Relaxed structures from a DFT study of Al on Hf's site in a stack of monoclinic HfO2(001) between TaN(001) electrodes

They can include metastable forms and reference structures, such as a clean host or a free molecule. Learned potentials proposed many of the starting structures, and made any amorphous part.

A periodic cell (AlHf59N65O120Ta65), relaxed in r2SCAN:
310
Lattice="11.465 0 0 0.1213 11.555 0 -0.4724 -0.1275 27.6599" pbc="T T T"
Ta 5.304 8.234 0.011
N 7.363 8.995 0.028
Ta 2.688 10.202 0.037
Ta 6.736 11.222 0.003
Ta 11.3 0.106 0.089
Ta 8.775 2.346 0.065
Ta 1.734 3.23 0.097
Ta 5.93 3.809 0.105
Ta 7.622 6.763 0.062
Ta 0.92 7.468 0.139
Ta 9.646 9.303 0.122
N 9.213 11.522 0.111
N 8.086 4.438 0.183
Ta 10.236 4.698 0.151
N 0.932 5.236 0.159
Ta 3.113 5.78 0.215
N 3.072 7.97 0.24
Ta 6.166 1.677 1.978
Ta 5.785 6.415 2.038
Ta 9.936 7.341 2.049
Ta 4.578 10.733 2.037
Ta 2.119 0.698 2.135
Ta 10.667 2.68 2.07
Ta 0.262 9.764 2.053
N 6.882 11.108 2.148
Ta 9.21 0.063 2.224
N 11.358 0.511 2.179
N 8.369 2.05 2.198
N 1.436 3.037 2.205
Ta 3.578 3.732 2.187
N 5.974 3.992 2.221
N 10.327 4.987 2.241
N 3.858 5.84 2.234
N 7.939 6.628 2.192
N 5.12 8.541 2.17
Ta 7.359 8.836 2.228
N 2.449 9.99 2.196
N 4.073 1.461 2.289
Ta 1.12 5.301 2.311
N 0.57 7.565 2.315
Ta 2.729 7.693 2.276
N 9.485 9.505 2.329
Ta 8.197 4.209 2.354
N 4.633 10.52 4.218
N 1.913 0.995 4.3
N 6.314 1.827 4.275
N 10.9 2.598 4.331
N 3.898 3.546 4.32
Ta 10.103 4.537 4.321
N 8.049 5.007 4.308
N 5.563 6.236 4.312
Ta 7.768 7.014 4.33
N 9.965 7.33 4.334
Ta 5.322 8.412 4.348
N 7.431 9.245 4.298
N 0.417 9.758 4.279
Ta 2.527 10.366 4.341
N 8.75 0.042 4.412
Ta 11.098 0.432 4.379
Ta 8.523 2.182 4.407
Ta 1.682 3.284 4.369
Ta 6.178 3.954 4.357
N 0.63 5.184 4.358
Ta 3.325 5.793 4.361
N 2.989 8.05 4.386
Ta 9.712 9.598 4.445
Ta 4.193 1.216 4.488
Ta 0.723 7.348 4.496
Ta 6.673 11.231 4.469
Ta 8.144 4.303 6.301
N 10.321 4.653 6.446
Ta 7.251 8.776 6.38
N 0.168 0.671 6.475
Ta 2.286 0.826 6.479
Ta 10.533 2.47 6.548
N 1.447 3.047 6.495
Ta 3.572 3.884 6.467
N 5.956 4.072 6.535
Ta 1.002 5.202 6.451
N 3.773 6.015 6.489
N 7.982 6.652 6.494
Ta 2.651 7.796 6.492
N 0.519 7.991 6.54
N 4.973 8.475 6.5
Ta 0.116 10.053 6.475
N 2.437 10.135 6.47
Ta 4.708 10.644 6.476
Ta 8.958 0.012 6.619
Ta 6.253 1.592 6.569
N 4.16 1.9 6.572
Ta 5.804 6.372 6.553
Ta 10.067 6.908 6.56
N 9.453 9.283 6.556
N 6.997 10.983 6.56
N 8.32 2.21 6.658
Ta 11.147 0.512 8.549
N 8.096 4.462 8.509
Ta 10.13 4.96 8.548
Ta 3.024 5.844 8.528
Ta 4.304 0.922 8.551
N 2.067 1.006 8.639
Ta 1.909 3.204 8.579
N 3.862 3.821 8.61
Ta 0.583 7.206 8.551
Ta 5.352 8.344 8.571
N 7.342 8.82 8.603
Ta 9.58 9.477 8.632
Ta 2.116 10.369 8.566
N 4.701 10.402 8.552
Ta 5.966 4.324 8.662
Ta 7.695 6.621 8.735
N 2.574 8.1 8.68
N 0.119 9.807 8.653
Ta 6.895 11.061 8.653
N 6.285 1.71 8.846
Ta 8.442 1.914 8.753
N 10.473 2.725 8.794
N 0.934 5.072 8.753
N 5.42 6.28 8.78
N 9.871 7.143 8.757
N 9.092 11.493 8.979
O 4.685 8.421 10.477
O 0.031 1.238 10.63
O 10.115 4.998 10.589
O 2.989 6.104 10.63
O 0.495 7.433 10.643
O 1.84 10.179 10.633
O 4.246 0.093 10.68
O 2.457 3.004 10.684
O 6.343 4.136 10.707
O 9.441 8.909 10.664
O 6.873 10.644 10.676
Hf 2.459 8.13 10.801
Hf 10.561 3.069 11.014
O 7.693 6.474 10.95
Hf 9.972 6.934 11.398
Hf 3.485 1.586 11.631
Hf 5.089 10.002 11.612
Hf 7.25 2.532 11.675
Hf 8.435 10.104 11.846
Hf 2.566 4.663 11.902
Al 6.333 5.531 11.907
Hf 0.584 11.302 11.854
O 0.58 4.268 12.231
O 10.019 11.229 12.193
O 5.306 2.155 12.266
O 3.378 8.99 12.433
O 9.156 2.773 12.608
O 4.537 4.96 12.671
O 2.19 0.474 12.753
O 7.583 0.616 12.992
O 6.707 9.594 12.952
O 9.79 5.511 13.107
O 5.885 6.943 13.069
O 6.952 4.093 13.179
O 9.078 8.423 13.187
O 0.868 9.746 13.201
O 3.039 2.933 13.26
O -0.039 1.24 13.511
O 2.268 5.996 13.477
O 4.631 10.962 13.453
Hf 0.216 5.55 13.907
Hf 9.451 0.911 13.953
Hf 4.928 3.296 14.036
Hf 2.751 10.11 14.036
Hf 7.296 7.898 14.139
Hf 8.697 4.318 14.332
Hf 4.113 6.539 14.278
Hf 10.939 8.755 14.293
Hf 1.621 1.91 14.45
Hf 6.391 11.262 14.438
O 9.943 10.614 14.718
O 5.541 1.573 14.91
O 0.828 3.738 14.862
O 7.857 6.119 14.88
O 3.332 8.369 14.873
O 9.515 2.571 15.308
O 5.008 4.928 15.321
O 0.399 7.17 15.321
O 2.613 0.274 15.395
O 7.271 9.546 15.424
O 7.99 0.508 15.662
O 3.49 2.831 15.748
O 10.314 5.084 15.651
O 5.794 7.442 15.694
O 1.274 9.701 15.683
O 7.469 3.881 16.087
O 3.015 6.197 16.131
O 9.784 8.46 16.097
O 5.275 10.866 16.185
O 0.641 1.599 16.263
Hf -0.243 3.424 16.625
Hf 6.649 5.725 16.618
Hf 2.111 8.009 16.581
Hf 9 10.351 16.584
Hf 4.314 1.152 16.671
Hf 8.022 2.145 17.013
Hf 10.357 6.725 16.99
Hf 5.821 9.077 17.046
Hf 1.298 11.329 17.026
Hf 3.47 4.467 17.052
O 10.739 11.078 17.346
O 6.056 1.735 17.54
O 1.493 4.074 17.488
O 8.372 6.337 17.47
O 3.829 8.699 17.465
O 0.782 7.008 17.932
O 3.037 0.1 18.011
O 9.913 2.388 17.994
O 5.368 4.716 18.005
O 7.706 9.332 17.963
O 1.549 9.469 18.237
O 8.342 0.253 18.253
O 10.673 4.837 18.279
O 6.121 7.17 18.332
O 3.801 2.568 18.385
O 7.67 3.222 18.848
O 9.997 7.704 18.826
O 5.446 10.162 18.845
O 0.787 0.813 18.924
O 3.105 5.519 18.85
Hf 10.244 0.509 19.214
Hf 3.44 9.781 19.209
Hf 5.68 2.854 19.327
Hf 1.089 5.173 19.267
Hf 8.007 7.424 19.255
Hf 0.275 8.439 19.583
Hf 7.178 10.841 19.61
Hf 2.491 1.603 19.727
Hf 9.423 3.838 19.671
Hf 4.837 6.139 19.703
O 10.616 10.14 19.833
O 8.514 5.641 20.133
O 4.009 7.99 20.095
O 6.255 1.137 20.236
O 1.604 3.436 20.201
O 1.221 6.818 20.512
O 8.012 9.133 20.5
O 3.419 -0.096 20.603
O 10.306 2.158 20.653
O 5.733 4.477 20.667
O 1.976 9.377 20.755
O 8.744 0.113 20.858
O 11.013 4.747 20.901
O 6.549 6.997 21.017
O 4.221 2.46 21.08
O 3.653 5.769 21.5
O 10.702 8.107 21.501
O 6.122 10.553 21.477
O 1.52 1.328 21.552
O 8.278 3.441 21.606
Hf 9.732 9.861 21.748
Hf 2.764 7.624 21.778
Hf 0.445 3.075 21.936
Hf 7.403 5.248 21.912
Hf 5.132 0.819 22.039
O 0.055 10.858 22.139
Hf 2.142 10.99 22.128
Hf 6.46 8.746 22.163
Hf 8.728 1.578 22.267
Hf 4.215 4.13 22.505
Hf 10.821 6.279 22.451
O 4.529 8.173 22.761
O 8.89 6.003 23.003
O 8.323 8.91 22.985
O 6.848 1.368 23.097
O 2.26 3.424 23.073
O 1.497 6.698 23.201
O 4.01 11.18 23.197
O 5.923 5.039 23.296
O 2.288 9.122 23.251
O 10.453 2.015 23.357
O -0.006 4.51 23.384
O 9.184 11.298 23.428
O 4.542 2.221 23.739
Hf -0.38 -0.054 24.086
O 1.586 0.442 24.053
O 6.163 9.464 24.085
O 10.81 7.092 24.322
O 3.585 5.08 24.373
Hf 4.105 9.391 24.411
O -0.309 9.629 24.48
Hf 1.588 5.03 24.57
Hf 2.723 1.891 24.727
Hf 1.061 8.275 24.718
Hf 7.968 10.121 24.65
Hf 6.127 1.848 25.225
Hf 5.31 5.798 25.336
Hf 10.19 2.738 25.536
O 1.219 3.133 25.528
Hf 9.216 6.699 25.462
O 8.216 2.251 25.572
O 7.219 6.419 25.577
O 4.582 7.782 25.565
O 6.766 11.407 25.619
O 5.728 3.799 25.723
O 9.839 4.741 25.687
O 8.901 8.814 25.726
O 2.417 9.538 25.67
O 10.617 0.66 25.818
O 1.463 6.567 25.914
N -0.014 9.424 27.438
N 6.077 1.661 27.464
N 5.005 5.872 27.506
N 4.319 10.438 27.465
N 1.53 0.773 27.625
Ta 3.79 1.191 27.594
N 10.531 2.509 27.592
N 9.472 6.856 27.562
N 3.362 3.446 27.656

A periodic cell (AlHf59N65O120Ta65), relaxed in r2SCAN:
310
Lattice="11.465 0 0 0.1213 11.555 0 -0.4724 -0.1275 27.6599" pbc="T T T"
N 3.851 3.586 0.016
Ta 5.31 8.247 0.009
N 7.376 9.012 0.015
Ta 2.703 10.22 0.035
Ta 6.743 11.225 0.005
Ta 11.32 0.129 0.088
Ta 8.791 2.348 0.068
Ta 1.748 3.243 0.099
Ta 5.961 3.819 0.113
Ta 7.638 6.789 0.055
Ta 0.94 7.479 0.143
Ta 9.683 9.327 0.111
N 9.233 11.545 0.11
N 8.107 4.45 0.181
Ta 10.253 4.718 0.152
N 0.953 5.25 0.161
Ta 3.135 5.788 0.23
N 3.08 7.981 0.245
Ta 6.182 1.698 1.989
Ta 5.805 6.443 2.04
Ta 9.969 7.371 2.038
Ta 4.597 10.761 2.038
Ta 2.142 0.721 2.141
Ta 10.691 2.707 2.069
Ta 0.288 9.789 2.056
N 6.9 11.132 2.148
Ta 9.24 0.084 2.223
N 11.383 0.538 2.179
N 8.39 2.067 2.201
N 1.458 3.059 2.208
Ta 3.597 3.752 2.206
N 5.998 4.013 2.228
N 10.35 5.016 2.239
N 3.883 5.857 2.248
N 7.966 6.661 2.17
N 5.125 8.565 2.17
Ta 7.366 8.869 2.216
N 2.47 10.017 2.206
N 4.093 1.485 2.312
Ta 8.224 4.225 2.35
Ta 1.145 5.32 2.311
N 0.605 7.593 2.314
Ta 2.764 7.715 2.286
N 9.499 9.528 2.313
N 4.639 10.544 4.234
N 1.943 1.016 4.314
N 6.346 1.844 4.303
N 10.928 2.627 4.33
N 3.929 3.569 4.335
Ta 10.129 4.564 4.319
N 8.074 5.036 4.293
N 5.593 6.269 4.321
Ta 7.786 7.049 4.298
N 9.994 7.38 4.308
Ta 5.344 8.447 4.343
N 7.459 9.275 4.282
N 0.443 9.785 4.275
N 8.766 0.066 4.403
Ta 11.134 0.472 4.383
Ta 8.547 2.205 4.405
Ta 1.714 3.309 4.374
Ta 6.204 3.974 4.353
N 0.658 5.204 4.357
Ta 3.359 5.823 4.384
N 3.008 8.075 4.411
Ta 9.746 9.634 4.436
Ta 2.541 10.386 4.375
Ta 4.225 1.237 4.516
Ta 0.77 7.37 4.488
Ta 6.678 11.248 4.456
Ta 8.166 4.339 6.291
N 10.349 4.688 6.441
Ta 1.037 5.226 6.449
N 8.023 6.716 6.411
Ta 7.28 8.838 6.36
N 0.198 0.709 6.486
Ta 2.312 0.845 6.505
N 1.487 3.073 6.506
Ta 3.609 3.912 6.48
N 5.977 4.1 6.521
N 3.805 6.048 6.53
Ta 10.118 6.936 6.509
Ta 2.689 7.832 6.524
N 0.551 8.036 6.516
N 4.995 8.506 6.487
N 9.483 9.339 6.538
Ta 0.139 10.097 6.462
N 2.465 10.154 6.503
Ta 4.739 10.653 6.5
Ta 8.99 0.062 6.605
Ta 6.274 1.641 6.607
N 4.181 1.917 6.604
Ta 10.558 2.505 6.552
Ta 5.833 6.415 6.556
N 7.03 11.038 6.555
N 8.347 2.259 6.67
N 8.102 4.504 8.518
Ta 0.59 7.23 8.507
Ta 11.162 0.57 8.559
Ta 4.325 0.929 8.588
Ta 1.933 3.255 8.593
N 3.9 3.862 8.631
Ta 5.986 4.364 8.627
Ta 10.155 4.987 8.551
Ta 3.047 5.866 8.563
Ta 7.813 6.687 8.586
Ta 5.459 8.387 8.564
N 7.42 8.906 8.552
Ta 9.61 9.551 8.632
N 0.151 9.864 8.624
Ta 2.141 10.383 8.598
N 4.736 10.386 8.632
N 2.089 1.024 8.67
N 9.92 7.219 8.658
Ta 6.921 11.128 8.671
Ta 8.448 1.99 8.76
N 10.475 2.769 8.794
N 0.946 5.109 8.752
N 5.499 6.332 8.8
N 2.603 8.125 8.776
N 6.286 1.824 8.899
N 8.978 0.021 8.965
O -0.005 1.27 10.642
O 10.065 5.038 10.582
O 0.383 7.399 10.644
O 5.324 8.156 10.641
O 1.765 10.17 10.628
O 4.225 0.102 10.69
O 2.389 3.06 10.671
O 3.025 6.125 10.687
O 7.824 6.822 10.735
O 9.52 9.012 10.651
O 6.89 10.681 10.669
O 6.263 4.638 10.827
Hf 2.235 8.089 10.857
Hf 10.496 3.101 11.082
Al 6.108 6.522 11.161
Hf 9.916 6.985 11.433
Hf 3.393 1.597 11.587
Hf 7.045 2.964 11.581
Hf 5.099 9.975 11.575
Hf 8.398 10.114 11.881
Hf 0.522 11.309 11.86
Hf 2.493 4.674 11.976
O 5.23 2.257 12.122
O 0.493 4.251 12.244
O 9.991 11.242 12.2
O 3.396 8.971 12.278
O 9.09 2.813 12.6
O 2.155 0.419 12.733
O 5.817 6.925 12.948
O 6.656 9.526 12.925
O 4.267 4.91 12.952
O 7.595 0.386 13.073
O 9.695 5.512 13.107
O 0.851 9.677 13.141
O 2.954 2.833 13.234
O 9.025 8.39 13.167
O 2.103 6.103 13.427
O 4.614 10.882 13.415
O -0.081 1.223 13.5
O 6.862 3.69 13.499
Hf 0.124 5.549 13.914
Hf 9.385 0.886 13.954
Hf 2.731 10.079 13.974
Hf 4.882 3.25 14.066
Hf 7.217 7.821 14.094
Hf 8.631 4.253 14.35
Hf 4.065 6.456 14.307
Hf 10.914 8.745 14.304
Hf 1.577 1.867 14.449
Hf 6.365 11.184 14.437
O 9.929 10.597 14.728
O 3.261 8.332 14.802
O 5.424 1.456 14.876
O 0.784 3.711 14.854
O 7.759 6.052 14.862
O 9.479 2.526 15.326
O 0.346 7.145 15.338
O 2.57 0.205 15.369
O 4.987 4.851 15.424
O 7.244 9.464 15.412
O 5.716 7.393 15.642
O 1.213 9.663 15.649
O 7.939 0.468 15.692
O 10.27 5.06 15.658
O 3.429 2.779 15.759
O 2.952 6.141 16.107
O 9.767 8.442 16.107
O 7.514 3.881 16.209
O 5.242 10.799 16.205
O 0.612 1.566 16.273
Hf 2.069 7.977 16.546
Hf 11.194 3.397 16.617
Hf 6.615 5.683 16.629
Hf 8.969 10.317 16.582
Hf 4.286 1.094 16.654
Hf 8.004 2.101 17.038
Hf 10.331 6.699 16.993
Hf 5.791 9.02 17.032
Hf 1.26 11.286 17.008
Hf 3.452 4.416 17.064
O 3.789 8.655 17.437
O 10.705 11.048 17.352
O 6.017 1.72 17.524
O 1.463 4.044 17.489
O 8.343 6.355 17.453
O 0.764 6.98 17.936
O 3.001 0.058 17.997
O 9.898 2.356 18.013
O 7.675 9.3 17.964
O 5.349 4.677 18.055
O 1.516 9.437 18.216
O 8.317 0.217 18.269
O 10.642 4.812 18.281
O 6.085 7.136 18.316
O 3.767 2.538 18.389
O 3.079 5.494 18.849
O 9.977 7.673 18.841
O 5.417 10.108 18.843
O 0.762 0.776 18.925
O 7.65 3.144 18.901
Hf 10.221 0.482 19.215
Hf 7.982 7.402 19.243
Hf 3.411 9.748 19.185
Hf 5.65 2.823 19.332
Hf 1.064 5.147 19.259
Hf 0.256 8.413 19.579
Hf 7.146 10.803 19.605
Hf 2.46 1.571 19.715
Hf 9.404 3.804 19.673
Hf 4.816 6.101 19.706
O 10.599 10.114 19.837
O 8.476 5.604 20.112
O 3.979 7.956 20.081
O 6.215 1.091 20.226
O 1.583 3.411 20.2
O 1.188 6.787 20.527
O 7.994 9.106 20.503
O 3.515 11.43 20.59
O 10.292 2.129 20.669
O 5.712 4.442 20.697
O 1.954 9.352 20.744
O 8.721 0.089 20.865
O 10.99 4.721 20.904
O 6.529 6.975 21.007
O 4.205 2.432 21.087
O 3.635 5.745 21.503
O 10.69 8.095 21.508
O 6.1 10.521 21.479
O 1.502 1.306 21.552
O 8.274 3.424 21.632
Hf 9.716 9.844 21.744
Hf 2.753 7.604 21.766
Hf 0.435 3.054 21.935
Hf 7.402 5.232 21.909
Hf 5.124 0.795 22.035
O 0.042 10.831 22.15
Hf 2.128 10.969 22.117
Hf 6.454 8.719 22.16
Hf 8.725 1.559 22.269
Hf 10.834 6.265 22.436
Hf 4.223 4.111 22.5
O 4.521 8.149 22.756
O 8.897 5.996 22.987
O 8.312 8.894 22.99
O 6.841 1.345 23.097
O 2.263 3.401 23.081
O 1.5 6.682 23.202
O 2.282 9.107 23.242
O 3.994 11.169 23.194
O 5.923 5.04 23.302
O 10.448 2.004 23.365
O -0.001 4.494 23.388
O 9.181 11.282 23.44
O 4.547 2.213 23.744
O 1.581 0.435 24.05
Hf -0.384 -0.069 24.092
O 6.151 9.46 24.081
O 10.816 7.092 24.31
O 3.589 5.068 24.378
Hf 4.101 9.376 24.396
O -0.295 9.628 24.526
Hf 1.594 5.026 24.568
Hf 7.953 10.114 24.647
Hf 2.719 1.886 24.712
Hf 1.068 8.267 24.716
Hf 6.13 1.85 25.221
Hf 5.314 5.795 25.327
Hf 9.222 6.706 25.444
Hf 10.2 2.747 25.52
O 1.23 3.134 25.537
O 8.226 2.258 25.574
O 7.223 6.428 25.57
O 4.587 7.777 25.568
O 6.765 11.41 25.623
O 5.738 3.8 25.73
O 9.849 4.748 25.688
O 8.91 8.821 25.721
O 2.429 9.534 25.67
O 10.644 0.682 25.821
O 1.474 6.568 25.913
N 0.009 9.442 27.445
N 6.09 1.664 27.471
N 5.029 5.884 27.51
N 9.493 6.871 27.543
N 4.326 10.452 27.469
N 1.549 0.796 27.63
Ta 3.8 1.209 27.608
N 10.541 2.535 27.584

A periodic cell (AlHf59N65O120Ta65), relaxed in r2SCAN:
310
Lattice="11.465 0 0 0.1213 11.555 0 -0.4724 -0.1275 27.6599" pbc="T T T"
Ta 8.773 2.358 0.048
Ta 7.618 6.798 0.049
Ta 2.678 10.23 0.021
Ta 11.307 0.128 0.07
Ta 1.732 3.249 0.085
Ta 5.941 3.812 0.099
Ta 10.228 4.719 0.137
N 0.931 5.253 0.139
Ta 0.936 7.471 0.132
Ta 9.668 9.327 0.098
N 9.217 11.539 0.083
N 8.083 4.452 0.163
Ta 3.121 5.79 0.205
N 3.067 7.985 0.232
Ta 6.164 1.698 1.97
Ta 10.671 2.703 2.05
Ta 5.774 6.439 2.026
Ta 9.93 7.362 2.034
Ta 0.261 9.78 2.035
Ta 4.579 10.758 2.017
Ta 2.116 0.721 2.125
N 6.881 11.125 2.123
Ta 9.223 0.093 2.196
N 11.365 0.532 2.159
N 8.368 2.07 2.172
N 1.441 3.057 2.191
Ta 3.582 3.746 2.186
N 5.973 4.012 2.215
N 10.331 5.013 2.22
N 3.851 5.854 2.236
N 7.932 6.634 2.163
N 5.118 8.564 2.16
Ta 7.367 8.853 2.188
N 2.448 10.013 2.183
N 4.071 1.48 2.293
Ta 8.195 4.23 2.332
Ta 1.125 5.317 2.288
N 0.572 7.586 2.291
Ta 2.741 7.719 2.269
N 9.482 9.534 2.295
N 4.614 10.548 4.203
N 1.92 1.024 4.297
N 6.322 1.841 4.261
N 10.913 2.625 4.292
Ta 1.696 3.316 4.348
N 3.903 3.575 4.328
Ta 6.176 3.978 4.343
Ta 10.108 4.563 4.297
N 8.051 5.031 4.28
N 0.636 5.203 4.337
N 5.565 6.257 4.306
Ta 7.739 7.039 4.282
N 9.963 7.375 4.283
Ta 5.31 8.447 4.335
N 7.439 9.265 4.266
N 0.417 9.787 4.263
Ta 2.524 10.395 4.336
N 8.75 0.069 4.357
Ta 11.106 0.464 4.356
Ta 8.532 2.208 4.378
Ta 3.328 5.822 4.369
N 2.976 8.082 4.397
Ta 9.713 9.623 4.407
Ta 6.659 11.233 4.413
Ta 4.194 1.241 4.486
Ta 0.752 7.367 4.452
Ta 8.14 4.328 6.27
N 10.318 4.709 6.426
Ta 1.018 5.25 6.436
N 8.012 6.722 6.384
Ta 7.2 8.835 6.357
N 0.174 0.712 6.46
Ta 2.295 0.864 6.48
Ta 6.237 1.606 6.535
Ta 10.563 2.524 6.503
N 1.433 3.093 6.482
Ta 3.576 3.918 6.49
N 5.954 4.108 6.545
N 3.766 6.039 6.517
Ta 5.778 6.397 6.535
Ta 10.14 6.944 6.459
Ta 2.689 7.839 6.523
N 0.56 8.033 6.484
N 4.934 8.496 6.508
N 9.452 9.312 6.509
Ta 0.124 10.087 6.458
N 2.439 10.18 6.475
Ta 4.715 10.649 6.481
N 7.024 11.032 6.498
Ta 8.992 0.021 6.553
N 4.162 1.939 6.566
N 8.32 2.228 6.571
Ta 7.68 6.687 8.43
Ta 11.151 0.547 8.527
Ta 4.32 0.973 8.531
N 8.116 4.508 8.484
Ta 10.175 5.005 8.537
Ta 0.556 7.276 8.521
N 2.079 1.054 8.639
Ta 8.482 1.925 8.609
Ta 1.899 3.242 8.58
N 3.873 3.88 8.632
Ta 3.011 5.892 8.554
N 9.856 7.185 8.584
Ta 5.333 8.4 8.645
N 7.32 8.869 8.594
Ta 9.57 9.429 8.589
N 0.103 9.793 8.625
Ta 2.086 10.424 8.577
N 4.73 10.465 8.591
Ta 6.932 11.119 8.602
N 10.559 2.759 8.706
Ta 5.991 4.391 8.685
N 2.598 8.154 8.712
N 6.309 1.77 8.762
N 0.926 5.127 8.755
N 5.469 6.362 8.84
N 9.123 11.484 8.886
O 8.641 2.336 10.571
O 10.027 5.053 10.608
O 0.396 7.471 10.628
O 9.369 8.831 10.62
O 1.772 10.246 10.627
O 6.931 10.806 10.641
O 4.247 0.194 10.651
O 0.003 1.314 10.658
O 2.478 3.028 10.686
O 2.961 6.165 10.68
O 6.429 4.287 10.816
Hf 2.313 8.171 10.804
Hf 10.524 3.144 11.108
Hf 5.137 10.042 11.428
Hf 3.44 1.606 11.67
Hf 9.948 6.94 11.66
Hf 8.456 10.099 11.785
Hf 7.203 2.618 11.893
Hf 2.551 4.678 11.915
Hf 0.535 11.356 11.874
O 7.745 6.604 12.076
O 0.562 4.24 12.231
Al 6.242 5.516 12.167
O 9.981 11.264 12.197
O 5.254 2.182 12.302
O 3.466 9.017 12.254
O 2.172 0.467 12.767
O 4.496 4.882 12.751
O 6.721 9.572 12.825
O 9.181 2.871 12.871
O 7.561 0.679 13.05
O 5.584 6.994 13.126
O 0.903 9.722 13.149
O 9.862 5.479 13.238
O 9.198 8.507 13.196
O 2.972 2.918 13.299
O 6.866 4.031 13.386
O 4.65 10.927 13.387
O -0.058 1.219 13.547
O 2.241 5.949 13.52
Hf 7.304 7.749 13.876
Hf 9.424 0.923 14.019
Hf 0.252 5.514 14.018
Hf 2.799 10.091 13.95
Hf 4.848 3.242 14.133
Hf 4.049 6.498 14.38
Hf 10.991 8.791 14.354
Hf 6.393 11.186 14.403
Hf 1.605 1.864 14.49
Hf 8.717 4.294 14.455
O 3.252 8.339 14.82
O 9.993 10.632 14.754
O 5.497 1.503 14.919
O 0.788 3.689 14.899
O 7.819 6.105 14.922
O 7.293 9.465 15.336
O 2.602 0.201 15.379
O 9.518 2.521 15.445
O 4.953 4.864 15.42
O 0.399 7.135 15.362
O 7.963 0.475 15.678
O 10.311 5.049 15.744
O 5.738 7.384 15.7
O 1.217 9.669 15.672
O 3.447 2.769 15.79
O 7.477 3.867 16.176
O 2.967 6.174 16.222
O 9.845 8.465 16.151
O 5.279 10.806 16.151
O 0.652 1.565 16.311
Hf 6.631 5.725 16.644
Hf 2.082 8.002 16.602
Hf 8.978 10.316 16.574
Hf 4.318 1.083 16.676
Hf 11.211 3.379 16.696
Hf 10.345 6.715 17.036
Hf 5.838 9.019 16.987
Hf 1.276 11.28 17.03
Hf 8.016 2.104 17.066
Hf 3.467 4.425 17.11
O 3.82 8.695 17.432
O 10.719 11.059 17.369
O 1.485 4.041 17.527
O 8.366 6.33 17.496
O 6.037 1.701 17.558
O 7.698 9.295 17.945
O 3.023 0.064 18.006
O 0.775 6.991 17.972
O 9.912 2.355 18.066
O 5.366 4.689 18.063
O 1.541 9.439 18.24
O 8.329 0.221 18.267
O 10.667 4.805 18.332
O 6.109 7.144 18.343
O 3.789 2.541 18.406
O 5.444 10.135 18.818
O 7.662 3.171 18.9
O 3.098 5.478 18.898
O 9.989 7.668 18.876
O 0.78 0.768 18.951
Hf 10.237 0.476 19.233
Hf 3.452 9.755 19.193
Hf 5.664 2.83 19.35
Hf 1.08 5.147 19.3
Hf 7.994 7.4 19.272
Hf 0.273 8.416 19.607
Hf 7.157 10.811 19.604
Hf 2.477 1.576 19.732
Hf 9.415 3.807 19.711
Hf 4.839 6.108 19.725
O 10.605 10.105 19.848
O 4 7.963 20.089
O 6.242 1.104 20.243
O 1.59 3.407 20.221
O 8.499 5.614 20.153
O 8 9.114 20.503
O 1.2 6.789 20.552
O 3.534 11.435 20.599
O 10.301 2.128 20.693
O 5.73 4.446 20.712
O 1.973 9.354 20.753
O 8.732 0.09 20.867
O 11.007 4.72 20.937
O 6.541 6.976 21.03
O 4.215 2.437 21.088
O 3.654 5.756 21.521
O 10.702 8.096 21.531
O 6.099 10.524 21.473
O 1.526 1.309 21.57
O 8.283 3.428 21.65
Hf 2.765 7.608 21.781
Hf 9.723 9.845 21.756
Hf 7.412 5.236 21.937
Hf 5.129 0.798 22.038
Hf 0.443 3.05 21.959
O 0.048 10.848 22.142
Hf 2.136 10.969 22.122
Hf 6.452 8.727 22.167
Hf 8.731 1.554 22.276
Hf 4.227 4.113 22.51
Hf 10.842 6.264 22.459
O 4.526 8.16 22.766
O 8.9 6.003 23.025
O 8.312 8.9 22.992
O 6.844 1.343 23.097
O 2.265 3.408 23.084
O 1.502 6.681 23.209
O 2.287 9.108 23.25
O 4 11.173 23.2
O 5.926 5.038 23.314
O 10.458 1.999 23.369
O -0.006 4.488 23.414
O 9.184 11.284 23.439
O 4.547 2.214 23.739
Hf -0.376 -0.074 24.093
O 1.585 0.423 24.059
O 6.153 9.459 24.088
O 10.826 7.08 24.333
O 3.588 5.07 24.374
Hf 4.1 9.391 24.409
O -0.305 9.615 24.491
Hf 1.597 5.02 24.581
Hf 7.954 10.122 24.649
Hf 2.72 1.88 24.713
Hf 1.068 8.265 24.718
Hf 6.128 1.853 25.213
Hf 5.303 5.798 25.329
Hf 9.204 6.705 25.432
Hf 10.194 2.753 25.504
O 1.223 3.122 25.528
O 8.218 2.264 25.55
O 7.205 6.441 25.564
O 4.563 7.777 25.561
O 6.752 11.414 25.609
O 5.725 3.802 25.721
O 9.823 4.748 25.678
O 8.909 8.82 25.712
O 2.411 9.548 25.666
O 10.621 0.681 25.808
O 1.489 6.568 25.915
N -0.01 9.434 27.427
N 4.313 10.453 27.443
N 6.076 1.66 27.452
N 5.009 5.884 27.504
N 9.466 6.871 27.538
N 1.534 0.793 27.61
Ta 3.785 1.207 27.589
N 10.525 2.539 27.565
Ta 6.258 11.092 27.647
N 3.362 3.457 27.656
Ta 4.811 8.127 27.655
N 6.877 8.892 27.65
